Relaxed crystal structures

K2CuSb (Cmcm), relaxed in r2SCAN:
{"group": "Cmcm", "cell": {"a": 10.547, "b": 7.89, "c": 6.241}, "sites": [["K", "8g", 0.1675, 0.6571, 0.25], ["Cu", "4a", 0, 0, 0], ["Sb", "4c", 0, 0.2473, 0.25]]}

K5CuSb2 (P63/mmc), relaxed in r2SCAN:
{"group": "P6_3/mmc", "cell": {"a": 5.988, "c": 19.979}, "sites": [["K", "2d", "2/3", "1/3", 0.25], ["K", "4e", 0, 0, 0.1486], ["K", "4f", "2/3", "1/3", 0.0508], ["Cu", "2c", "1/3", "2/3", 0.25], ["Sb", "4f", "1/3", "2/3", 0.1259]]}

Na2CuSb (Cmcm), relaxed in r2SCAN:
{"group": "Cmcm", "cell": {"a": 9.292, "b": 7.662, "c": 5.477}, "sites": [["Na", "8g", 0.1755, 0.6483, 0.25], ["Cu", "4a", 0, 0, 0], ["Sb", "4c", 0, 0.2732, 0.25]]}

Cs2CuSb (Cmcm), relaxed in r2SCAN:
{"group": "Cmcm", "cell": {"a": 11.798, "b": 7.845, "c": 7.022}, "sites": [["Cs", "8g", 0.1634, 0.6759, 0.25], ["Cu", "4a", 0, 0, 0], ["Sb", "4c", 0, 0.2258, 0.25]]}

Rb2CuSb (Cmcm), relaxed in r2SCAN:
{"group": "Cmcm", "cell": {"a": 11.093, "b": 7.895, "c": 6.635}, "sites": [["Rb", "8g", 0.1647, 0.6659, 0.25], ["Cu", "4a", 0, 0, 0], ["Sb", "4c", 0, 0.2363, 0.25]]}

Cs3Cu3Sb2 (R-3m), relaxed in r2SCAN:
{"group": "R-3m", "cell": {"a": 6.62, "c": 22.161}, "sites": [["Cs", "3b", 0, 0, 0.5], ["Cs", "6c", 0, 0, 0.0857], ["Cu", "9e", 0.5, 0, 0], ["Sb", "6c", 0, 0, 0.2602]]}
